Relaxed structures from a DFT study of gaseous Hf(NMe2)2; name: bis(dimethylamido)hafnium

They can include metastable forms and fragments. An ion may have rearranged or come apart. Learned potentials proposed many of the starting structures.

The neutral form of Hf(NMe2)2 (4 C, 12 H, 1 Hf and 2 N atoms, singlet), relaxed in ωB97X-D3(BJ):
19
pbc="F F F"
Hf -0.164 -0.981 0.281
C -2.91 -0.871 -0.6
N -1.727 -0.027 -0.527
C -1.93 1.306 -1.048
H -3.253 -1.016 -1.642
H -3.75 -0.459 -0.01
H -2.695 -1.879 -0.191
H -2.222 1.288 -2.115
H -1 1.891 -0.963
H -2.72 1.845 -0.492
C 2.55 -1.26 1.223
N 1.678 -0.27 0.611
C 2.32 1.003 0.373
H 2.005 -2.213 1.382
H 3.424 -1.494 0.586
H 2.917 -0.933 2.214
H 3.188 0.903 -0.306
H 2.681 1.461 1.315
H 1.608 1.706 -0.091

The cation of Hf(NMe2)2 (4 C, 12 H, 1 Hf and 2 N atoms, charge +1, doublet), relaxed in ωB97X-D3(BJ):
19
pbc="F F F"
Hf -0.28 0.719 0.917
C -0.695 -2.299 -0.028
N -0.844 -1.144 0.845
C -1.649 -1.387 2.046
H -0.081 -2.036 -0.901
H -1.678 -2.646 -0.385
H -0.203 -3.129 0.506
H -1.724 -0.463 2.668
H -2.682 -1.676 1.793
H -1.2 -2.16 2.69
C 1.065 2.749 -0.373
N 0.782 1.328 -0.599
C 1.338 0.789 -1.831
H 0.639 3.382 -1.169
H 0.61 3.098 0.584
H 2.147 2.942 -0.292
H 1.083 -0.276 -1.927
H 2.436 0.885 -1.837
H 0.935 1.323 -2.707

The anion of Hf(NMe2)2 (4 C, 12 H, 1 Hf and 2 N atoms, charge -1, doublet), relaxed in ωB97X-D3(BJ):
19
pbc="F F F"
Hf -0.173 -1.089 0.237
C -3.102 -0.766 -0.674
N -1.841 -0.074 -0.511
C -1.931 1.305 -0.916
H -3.448 -0.773 -1.731
H -3.914 -0.314 -0.063
H -3.005 -1.821 -0.357
H -2.216 1.416 -1.987
H -0.958 1.809 -0.783
H -2.682 1.875 -0.323
C 2.772 -1.309 1.122
N 1.765 -0.401 0.615
C 2.286 0.928 0.434
H 2.346 -2.322 1.25
H 3.641 -1.404 0.434
H 3.167 -0.992 2.112
H 3.131 0.96 -0.291
H 2.661 1.372 1.384
H 1.499 1.6 0.048
